Relaxed structures: Ia-3 Lu2O3(110) on P-4m2 AlInP2(112) [zincblende (110)]

2 cells of Lu2O3(110) on 3 of AlInP2(112), with [001] along [20-1]; the film is strained by −4.0% and −4.3% in the plane and +4.1% along its normal. The learned potential PET-MAD placed the film on the substrate, for up to three pairs of terminations. DFT then relaxed up to 6 Å on each side of the interface, with the rest of the substrate held and the rest of the film rigid, and the same atoms of each slab alone.

The strained slab of Ia-3 Lu2O3(110) alone (80 Lu and 120 O atoms), relaxed in r2SCAN+rVV10:
200
Lattice="5.6563 8.0216 0 -11.3126 8.0216 0 0 0 30.72" pbc="T T F"
O -2.51 2.975 6.679
Lu -8.73 8.389 6.738
O -6.644 8.388 6.733
Lu -0.246 8.389 6.738
O 1.84 8.388 6.732
O -5.339 10.996 6.679
O -5.58 4.247 6.763
O 2.905 4.247 6.763
O -10.776 8.726 6.869
O -2.292 8.726 6.869
Lu -0.585 2.416 7.006
Lu -6.291 6.284 6.959
Lu 2.193 6.284 6.959
Lu -3.413 10.438 7.006
O -8.499 6.405 7.072
O -0.015 6.405 7.072
O -4.282 6.68 7.114
O 4.202 6.68 7.114
Lu -3.51 4.711 7.21
Lu -6.339 12.732 7.21
Lu -6.243 9.692 8.337
Lu 2.242 9.692 8.336
O 0.291 3.581 8.436
O -2.537 11.603 8.436
O -8.473 9.46 8.511
O 0.011 9.46 8.511
Lu -3.2 7.612 8.621
Lu 5.285 7.612 8.621
O -1.351 1.516 8.741
Lu 2.405 3.599 8.731
O -2.28 5.703 8.694
O -4.179 9.537 8.741
Lu -0.423 11.62 8.731
O -5.108 13.724 8.694
O -3.968 3.657 9.035
Lu -0.237 5.561 9.046
O -6.508 5.734 9.003
O 1.977 5.735 9.003
O -6.796 11.679 9.035
Lu -3.065 13.583 9.046
Lu -0.246 2.482 10.356
O -4.162 6.681 10.433
O 4.322 6.681 10.433
O -6.447 8.887 10.439
O 2.038 8.887 10.439
Lu -3.074 10.504 10.356
O -10.721 8.504 10.474
O -2.236 8.504 10.474
Lu -3.087 4.865 10.611
Lu -8.658 8.941 10.621
Lu -0.174 8.941 10.621
Lu -5.915 12.887 10.611
O 1.817 2.962 10.761
O -1.02 4.392 10.784
O -8.396 6.855 10.752
O 0.089 6.855 10.752
O -1.011 10.984 10.761
O -3.848 12.414 10.784
Lu -6.203 6.765 10.887
Lu 2.281 6.765 10.887
O -3.904 3.629 12.161
Lu -3.331 7.791 12.208
Lu 5.153 7.791 12.208
O -6.733 11.651 12.161
O -1.067 1.92 12.253
O -3.895 9.941 12.253
O -6.764 5.348 12.426
O 1.72 5.348 12.426
Lu -0.399 5.622 12.487
O -2.52 5.9 12.549
Lu -6.055 9.633 12.485
Lu 2.429 9.633 12.485
Lu -3.227 13.643 12.487
O -5.348 13.922 12.549
O -8.215 9.326 12.718
O 0.269 9.326 12.718
O -5.378 7.617 12.809
O 3.106 7.617 12.809
Lu -8.778 11.478 12.763
Lu -0.294 11.478 12.763
Lu -3.069 4.506 14.09
Lu -5.898 12.528 14.09
O -0.876 4.388 14.241
O -8.283 6.835 14.214
O 0.201 6.835 14.214
O -11.115 8.265 14.233
O -2.63 8.265 14.233
O -3.704 12.409 14.241
Lu -0.625 2.293 14.371
Lu -6.21 6.402 14.37
Lu 2.274 6.402 14.37
Lu -3.453 10.315 14.371
O -2.833 2.386 14.51
O 1.431 2.751 14.499
O -5.116 4.587 14.525
O -5.661 10.408 14.51
O -1.397 10.772 14.499
O -7.944 12.608 14.525
Lu -9.035 8.744 14.648
Lu -0.551 8.744 14.648
O -5.354 7.598 15.93
O 3.13 7.598 15.93
O -2.798 5.486 16.017
Lu -0.586 5.671 15.973
O -5.626 13.507 16.017
Lu -3.414 13.693 15.973
O -7.921 9.733 16.197
O 0.564 9.733 16.197
Lu 2.428 3.62 16.254
O -7.02 5.528 16.313
O 1.464 5.528 16.313
Lu -3.227 7.627 16.253
Lu 5.258 7.627 16.253
Lu -0.401 11.642 16.254
O -0.827 1.747 16.49
Lu -5.868 9.586 16.535
Lu 2.616 9.586 16.535
O -3.655 9.769 16.49
O -9.585 7.659 16.578
O -1.101 7.659 16.578
Lu -5.902 6.515 17.859
Lu 2.582 6.515 17.859
O 1.49 2.648 17.984
O -5.058 4.486 18.009
O -0.794 4.846 17.998
O -1.338 10.669 17.984
O -7.887 12.508 18.009
O -3.622 12.868 17.998
Lu -3.001 4.942 18.135
Lu -8.728 8.857 18.139
Lu -0.243 8.857 18.139
Lu -5.829 12.964 18.135
O -2.75 2.847 18.268
O -3.826 6.995 18.275
O 4.659 6.996 18.275
O -6.654 8.421 18.296
O 1.83 8.421 18.296
O -5.579 10.868 18.268
Lu -0.557 2.726 18.418
Lu -3.385 10.748 18.418
O -9.573 7.628 19.683
O -1.088 7.628 19.683
Lu 2.328 3.792 19.775
O -6.704 5.941 19.808
O 1.78 5.941 19.808
Lu -0.5 11.813 19.775
O -1.12 1.332 19.97
Lu -0.407 5.608 20.024
O -3.948 9.354 19.97
Lu -6.051 9.664 20.038
Lu 2.434 9.664 20.038
Lu -3.235 13.629 20.024
O -8.176 9.911 20.085
O 0.309 9.911 20.085
O -2.575 5.284 20.298
Lu -3.125 7.446 20.291
O -5.403 13.306 20.298
Lu -5.953 15.467 20.291
O 0.271 3.59 20.384
O -2.557 11.611 20.384
Lu -8.697 8.536 21.645
Lu -0.212 8.536 21.645
O -2.642 2.833 21.826
O -5.443 4.251 21.815
O -6.524 8.401 21.756
O 1.96 8.401 21.756
O -5.47 10.855 21.826
O -8.271 12.273 21.815
Lu -0.581 2.411 22.015
Lu -6.237 6.317 21.966
Lu 2.247 6.317 21.966
O -8.49 6.378 22.044
O -0.006 6.378 22.044
O -10.772 8.623 22.034
O -2.287 8.623 22.034
Lu -3.409 10.432 22.015
O -4.156 6.745 22.118
O 4.329 6.745 22.118
Lu -3.324 4.74 22.451
Lu -6.152 12.762 22.451
O 0.27 3.627 23.508
O -8.486 9.467 23.547
O -0.002 9.467 23.547
Lu -6.284 9.718 23.52
Lu 2.2 9.718 23.52
O -2.558 11.648 23.508
Lu -3.143 7.703 23.669
Lu 5.342 7.703 23.669
Lu 2.442 3.585 23.753
Lu -0.386 11.606 23.753
O -1.476 1.315 23.963
Lu -0.129 5.557 23.958
O -6.505 5.781 24.041
O 1.98 5.781 24.041
O -2.192 5.876 24.01
O -4.304 9.337 23.963
Lu -2.957 13.578 23.958
O -5.021 13.898 24.01
O -3.985 3.61 24.132
O -6.813 11.632 24.132

The interface (27 Al, 27 In, 80 Lu, 120 O and 54 P atoms), relaxed in r2SCAN+rVV10:
308
Lattice="5.6563 8.0216 0 -11.3126 8.0216 0 0 0 50.4" pbc="T T F"
P -7.132 5.844 7.139
P -1.476 5.844 7.139
P -7.132 13.866 7.139
P -1.676 2.04 7.302
P -7.332 10.062 7.302
P -1.676 10.062 7.302
In -6.048 7.989 7.818
In -0.392 7.989 7.818
In 5.264 7.989 7.818
Al -0.423 3.911 7.865
Al -6.079 11.933 7.865
Al -0.423 11.933 7.865
P -4.262 3.85 9.341
P 1.394 3.851 9.341
In -2.831 5.938 9.315
In 2.826 5.938 9.315
P -4.262 11.872 9.341
In -2.831 13.959 9.315
Al -8.498 9.967 9.363
Al -2.841 9.967 9.363
Al 2.815 9.967 9.363
P -9.89 8.043 9.533
P -4.234 8.043 9.533
P 1.422 8.043 9.533
P -1.431 1.855 11.316
P -7.088 9.877 11.316
P -1.431 9.877 11.316
Al -5.672 7.956 11.449
Al -0.015 7.956 11.449
Al -5.671 15.978 11.449
In -0.025 3.963 11.458
P -7.113 6.053 11.486
P -1.456 6.053 11.486
P 4.2 6.053 11.486
In -5.681 11.985 11.458
In -0.025 11.985 11.458
P -9.899 7.875 13.34
P -4.242 7.875 13.34
P 1.414 7.875 13.34
Al -2.828 5.96 13.43
Al 2.828 5.96 13.43
In -8.485 9.971 13.43
In -2.828 9.971 13.43
In 2.828 9.971 13.43
Al -2.828 13.982 13.43
P -4.242 4.045 13.52
P 1.414 4.045 13.52
P -4.242 12.067 13.52
P -7.07 5.881 15.345
P -1.414 5.881 15.345
P -7.07 13.903 15.345
Al 0 3.966 15.435
In -5.656 7.977 15.435
In 0 7.977 15.435
Al -5.656 11.988 15.435
Al 0 11.988 15.435
In -5.656 15.999 15.435
P -1.414 2.051 15.525
P -7.07 10.073 15.525
P -1.414 10.073 15.525
P -4.242 3.887 17.351
P 1.414 3.887 17.351
In -2.828 5.983 17.441
In 2.828 5.983 17.441
Al -8.485 9.993 17.441
Al -2.828 9.994 17.441
Al 2.828 9.993 17.441
P -4.242 11.908 17.351
In -2.828 14.004 17.441
P -9.899 8.079 17.531
P -4.242 8.079 17.531
P 1.414 8.079 17.531
P -1.437 1.883 19.344
Al -5.644 7.987 19.434
Al 5.626 7.989 19.417
P -7.068 9.891 19.383
P -1.451 9.928 19.377
In -0.039 12.03 19.389
In 0.036 3.941 19.466
P -1.346 6.061 19.474
Al -0.013 8.003 19.451
In -5.649 11.994 19.505
P -7.111 6.1 19.556
P 4.21 6.058 19.593
P -4.109 7.903 21.277
P -9.912 7.954 21.341
In 2.657 9.965 21.34
P -4.125 4.211 21.404
P 1.336 7.837 21.401
Al 2.759 5.949 21.53
Al -2.614 6.032 21.457
In -2.871 10.11 21.511
Al -2.909 14.018 21.47
P 1.408 3.973 21.599
In -8.375 9.993 21.568
P -4.351 12.156 21.708
Al -0.308 12.213 22.782
In 5.142 8.062 22.93
In -5.671 7.853 23.182
Al -0.144 3.569 23.369
P -1.342 5.81 23.447
P -1.2 10.238 23.372
P -7.331 5.937 23.454
P -1.874 1.982 23.552
P 3.942 5.936 23.626
In -0.062 8.027 23.576
P -6.981 10.076 23.686
Al -5.816 12.07 23.697
O 0.566 3.124 24.916
O -4.64 7.543 25.039
O -5.218 12.306 25.386
O 0.63 8.77 25.615
Lu -3.106 6.207 25.691
Lu -2.966 12.55 25.842
O -2.586 4.207 25.903
O -2.594 10.461 25.894
Lu -5.744 14.445 25.889
Lu 2.686 8.546 26.038
Lu -0.4 4.692 26.111
Lu -6.178 8.509 26.108
O -8.173 8.85 26.109
Lu -8.97 10.775 26.145
O 4.823 8.33 26.157
Lu -0.509 10.575 26.217
O -0.943 12.655 26.288
O -1.231 6.618 26.489
O -3.836 14.366 26.538
O 1.623 4.791 26.567
O -5.387 9.699 27.646
Lu -0.497 1.65 27.724
O -3.803 5.943 27.736
O 2.024 7.344 27.673
O 2.989 9.739 27.739
Lu -3.235 9.776 27.693
O -6.511 13.86 27.725
O -6.633 7.291 27.757
Lu -0.094 7.7 27.834
Lu -5.704 11.845 27.792
Lu -2.984 3.826 27.892
Lu -8.711 7.792 27.852
O -7.743 11.393 27.941
O -0.761 3.745 28.016
O -1.175 9.485 27.991
O -9.777 9.715 27.956
O 0.654 11.348 28.011
O -3.549 11.812 28.013
Lu -5.855 5.35 28.114
Lu 2.698 5.377 28.18
O -0.996 6.577 29.432
O -0.737 0.621 29.53
Lu -5.785 8.446 29.479
Lu 2.701 8.454 29.491
O -3.871 14.6 29.489
O -3.58 8.674 29.552
O 1.557 4.416 29.719
Lu -3.137 6.535 29.737
Lu -8.777 10.554 29.731
O -1.286 12.402 29.711
O 0.669 8.61 29.818
O -7.847 8.655 29.798
Lu -0.29 10.519 29.761
Lu -5.959 14.507 29.785
O -5.552 12.354 29.931
O -2.71 4.417 30.014
Lu -0.504 4.592 30.042
Lu -3.33 12.614 30.043
O -5.266 6.492 30.092
O 3.238 6.496 30.105
Lu -8.951 7.64 31.358
Lu -0.466 7.64 31.358
O -5.575 9.309 31.497
O 2.91 9.309 31.497
O -9.795 9.669 31.508
O -1.31 9.669 31.508
O -7.859 11.507 31.483
O 0.626 11.507 31.483
Lu -0.539 1.191 31.634
Lu -6.126 5.298 31.637
Lu 2.359 5.298 31.637
Lu -3.367 9.213 31.634
O -0.79 3.286 31.767
O 0.285 5.733 31.795
O -2.543 7.159 31.774
O -3.618 11.308 31.767
O -2.543 13.755 31.795
O -5.371 15.181 31.774
Lu -2.983 3.407 31.917
Lu -5.811 11.429 31.917
O -5.292 6.515 33.196
O 3.192 6.515 33.196
Lu -8.694 10.375 33.242
Lu -0.209 10.375 33.242
O -8.13 8.225 33.288
O 0.354 8.225 33.288
Lu -0.313 4.522 33.522
O -2.432 4.796 33.461
Lu -5.97 8.532 33.52
Lu 2.515 8.532 33.52
Lu -3.142 12.544 33.522
O -5.26 12.818 33.461
O 1.808 4.244 33.584
O -1.021 12.266 33.584
O -0.981 0.818 33.752
Lu -3.247 6.688 33.798
O -3.81 8.84 33.752
O -6.647 10.548 33.844
O 1.838 10.548 33.844
Lu -6.075 14.71 33.798
Lu -6.127 5.638 35.124
Lu 2.357 5.638 35.124
O -0.913 3.309 35.249
O -3.742 11.331 35.249
O 0.163 5.756 35.276
O -9.395 9.9 35.268
O -0.91 9.9 35.268
O -2.665 13.778 35.276
Lu -2.986 3.742 35.405
Lu -8.572 7.851 35.406
Lu -0.088 7.851 35.406
Lu -5.815 11.764 35.405
O -2.144 7.394 35.534
O -6.364 7.758 35.545
O 2.12 7.758 35.545
O -4.972 15.415 35.534
O -4.081 5.557 35.56
O -6.909 13.579 35.56
Lu -0.161 1.4 35.683
Lu -2.99 9.421 35.683
Lu -0.126 4.473 37.007
O -6.671 10.567 36.965
O 1.814 10.567 36.965
Lu -2.954 12.494 37.007
O -6.399 4.658 37.052
O 2.086 4.658 37.052
O -4.104 8.433 37.232
O 4.38 8.433 37.232
O -2.177 4.616 37.348
Lu -3.14 6.524 37.289
Lu -8.798 10.539 37.288
Lu -0.314 10.539 37.288
O -5.005 12.638 37.348
Lu -5.968 14.546 37.289
O -8.37 8.397 37.525
O 0.114 8.397 37.525
O 0.389 2.485 37.613
Lu -6.157 8.58 37.57
Lu 2.328 8.58 37.57
O -2.439 10.507 37.613
Lu -3.312 3.609 38.918
Lu -6.14 11.631 38.918
O 0.077 5.315 39.021
O -4.141 5.651 39.036
O -2.2 7.526 39.012
O -2.751 13.336 39.021
O -6.969 13.672 39.036
O -5.029 15.548 39.012
Lu -0.481 1.31 39.202
Lu -6.198 5.196 39.171
Lu 2.287 5.196 39.171
Lu -3.309 9.331 39.202
O -6.455 7.301 39.322
O 2.03 7.301 39.322
Lu -8.626 7.438 39.447
Lu -0.141 7.438 39.447
O -5.388 9.726 39.37
O 3.096 9.726 39.37
O -8.227 11.144 39.368
O 0.258 11.144 39.368
O 0.372 2.541 40.78
O -2.475 4.232 40.823
Lu -3.058 6.39 40.772
O -2.456 10.563 40.78
O -5.303 12.254 40.823
Lu -5.886 14.412 40.772
Lu -0.302 4.554 41.088
O -3.828 8.293 41.131
O 4.657 8.293 41.131
O -8.091 8.795 41.086
O 0.394 8.795 41.086
Lu -3.13 12.575 41.088
Lu -5.946 8.506 41.228
Lu 2.538 8.506 41.228
O -6.589 4.896 41.308
O 1.896 4.896 41.308
O -1.009 6.553 41.369
O -3.838 14.575 41.369
Lu -8.884 10.709 41.523
Lu -0.4 10.709 41.523
Lu -0.478 1.773 42.637
Lu -3.306 9.794 42.637
O -5.427 9.86 42.728
O 3.057 9.86 42.728
O -3.721 5.947 42.783
Lu -8.703 7.751 42.841
Lu -0.218 7.751 42.841
O -6.55 13.969 42.783
Lu -2.893 3.884 42.901
Lu -5.721 11.906 42.901
O -6.71 7.311 43.028
O 1.775 7.311 43.028
O -0.711 3.891 43.076
Lu -5.684 5.493 43.114
Lu 2.801 5.493 43.114
O -3.539 11.912 43.076
O -9.827 9.408 43.19
O -1.343 9.408 43.19
O -7.823 11.541 43.154
O 0.662 11.541 43.154

The strained slab of Ia-3 Lu2O3(110) alone (80 Lu and 120 O atoms), relaxed in r2SCAN+rVV10:
200
Lattice="5.6563 8.0216 0 -11.3126 8.0216 0 0 0 30.72" pbc="T T F"
O 0.34 2.563 6.673
O -2.489 10.584 6.673
O -2.494 4.24 6.757
Lu -2.985 6.287 6.846
O -7.948 8.993 6.84
O 0.536 8.993 6.839
O -5.322 12.261 6.757
Lu -5.814 14.308 6.846
O -3.974 8.118 6.859
O 4.51 8.118 6.859
Lu -0.297 4.502 7.05
Lu -3.125 12.524 7.05
Lu -6.019 8.45 7.116
Lu 2.466 8.45 7.116
O -6.663 4.838 7.24
O 1.821 4.838 7.24
O -1.049 6.537 7.319
Lu -8.989 10.712 7.277
Lu -0.504 10.712 7.277
O -3.877 14.559 7.319
Lu -0.478 1.57 8.365
Lu -3.306 9.591 8.365
O -3.724 5.863 8.725
O -6.594 7.302 8.708
O 1.89 7.302 8.708
O -5.472 9.7 8.669
O 3.012 9.7 8.669
O -6.552 13.885 8.725
Lu -2.934 3.78 8.814
Lu -8.664 7.777 8.772
Lu -0.18 7.777 8.772
Lu -5.762 11.802 8.814
O -9.764 9.57 8.945
O -1.279 9.57 8.945
O -0.737 3.711 8.965
O -7.818 11.396 8.998
O 0.666 11.396 8.998
O -3.565 11.733 8.965
Lu -5.824 5.372 9.114
Lu 2.66 5.372 9.114
O -0.743 0.634 10.447
O -1.017 6.572 10.368
O -3.571 8.656 10.447
O -3.845 14.594 10.368
Lu -5.772 8.462 10.455
Lu 2.712 8.462 10.455
O 1.536 4.41 10.656
Lu -3.135 6.525 10.719
Lu -8.828 10.523 10.713
Lu -0.343 10.523 10.713
O -1.292 12.432 10.656
Lu -5.963 14.546 10.719
O -7.842 8.64 10.757
O 0.643 8.64 10.757
O -2.714 4.376 10.939
O -5.543 12.398 10.939
Lu -0.517 4.572 10.98
O -5.26 6.486 11.042
O 3.224 6.486 11.042
Lu -3.346 12.593 10.98
Lu -8.959 7.635 12.304
Lu -0.474 7.635 12.304
O -5.583 9.303 12.442
O 2.902 9.303 12.442
O -7.867 11.502 12.428
O 0.618 11.502 12.428
O -9.803 9.663 12.453
O -1.318 9.663 12.453
Lu -0.547 1.185 12.58
Lu -6.133 5.292 12.583
Lu 2.351 5.292 12.583
Lu -3.375 9.207 12.58
O -0.798 3.281 12.713
O 0.278 5.728 12.74
O -2.551 7.154 12.72
O -3.626 11.302 12.713
O -2.551 13.75 12.74
O -5.379 15.175 12.72
Lu -2.991 3.402 12.862
Lu -5.819 11.424 12.862
O -5.3 6.51 14.142
O 3.184 6.51 14.142
O -8.138 8.219 14.234
O 0.346 8.219 14.234
Lu -8.701 10.369 14.188
Lu -0.217 10.369 14.188
O -2.44 4.791 14.407
O -5.268 12.813 14.407
O 1.8 4.239 14.53
Lu -0.321 4.517 14.467
Lu -5.978 8.527 14.466
Lu 2.507 8.527 14.466
O -1.029 12.26 14.53
Lu -3.15 12.539 14.467
O -0.989 0.812 14.698
Lu -3.255 6.683 14.744
O -3.818 8.834 14.698
Lu -6.083 14.704 14.744
O -6.655 10.543 14.79
O 1.83 10.543 14.79
Lu -6.135 5.632 16.07
Lu 2.349 5.632 16.07
O -0.922 3.303 16.194
O 0.155 5.751 16.222
O -9.403 9.895 16.214
O -0.918 9.895 16.214
O -3.75 11.325 16.194
O -2.673 13.773 16.222
Lu -2.994 3.737 16.351
Lu -8.58 7.846 16.352
Lu -0.096 7.846 16.352
Lu -5.823 11.758 16.351
O -4.089 5.552 16.506
O -2.152 7.388 16.48
O -6.372 7.752 16.49
O 2.112 7.752 16.49
O -6.917 13.573 16.506
O -4.98 15.41 16.48
Lu -0.169 1.394 16.629
Lu -2.998 9.416 16.629
O -6.679 10.562 17.911
O 1.806 10.562 17.911
Lu -0.134 4.467 17.953
O -6.407 4.653 17.998
O 2.078 4.653 17.998
Lu -2.962 12.489 17.953
Lu -3.148 6.519 18.234
O -4.112 8.428 18.178
O 4.372 8.428 18.178
Lu -8.806 10.533 18.234
Lu -0.321 10.533 18.234
Lu -5.976 14.54 18.234
O -2.185 4.61 18.293
O -5.013 12.632 18.293
O -8.378 8.391 18.47
O 0.106 8.391 18.47
Lu -6.165 8.574 18.515
Lu 2.32 8.574 18.515
O 0.381 2.48 18.559
O -2.448 10.501 18.559
Lu -3.32 3.604 19.864
Lu -6.148 11.626 19.864
O 0.069 5.309 19.966
O -4.149 5.645 19.982
O -2.208 7.521 19.958
O -2.759 13.331 19.966
O -6.977 13.667 19.982
O -5.037 15.542 19.958
Lu -0.489 1.304 20.148
Lu -6.206 5.19 20.117
Lu 2.279 5.19 20.117
Lu -3.317 9.326 20.148
O -6.463 7.295 20.267
O 2.022 7.295 20.267
O -5.396 9.721 20.316
O 3.088 9.721 20.316
O -8.235 11.139 20.314
O 0.25 11.139 20.314
Lu -8.634 7.433 20.393
Lu -0.149 7.433 20.393
O 0.364 2.536 21.726
Lu -3.066 6.385 21.718
O -2.464 10.558 21.726
Lu -5.894 14.407 21.718
O -2.483 4.226 21.769
O -5.311 12.248 21.769
Lu -0.31 4.548 22.034
O -8.099 8.79 22.032
O 0.386 8.79 22.032
Lu -3.138 12.57 22.034
O -3.836 8.287 22.077
O 4.649 8.287 22.077
Lu -5.954 8.501 22.174
Lu 2.53 8.501 22.174
O -6.597 4.89 22.254
O 1.888 4.89 22.254
O -1.017 6.547 22.315
O -3.846 14.569 22.315
Lu -8.892 10.703 22.468
Lu -0.408 10.703 22.468
Lu -0.486 1.767 23.583
Lu -3.314 9.789 23.583
O -3.729 5.942 23.729
O -5.435 9.854 23.674
O 3.049 9.854 23.674
O -6.558 13.963 23.729
Lu -2.901 3.879 23.846
Lu -8.711 7.745 23.787
Lu -0.226 7.745 23.787
Lu -5.729 11.9 23.846
O -0.719 3.885 24.022
O -6.718 7.305 23.973
O 1.767 7.305 23.973
O -3.547 11.907 24.022
Lu -5.692 5.487 24.06
Lu 2.793 5.487 24.06
O -9.835 9.403 24.136
O -1.351 9.403 24.136
O -7.831 11.536 24.1
O 0.654 11.536 24.1
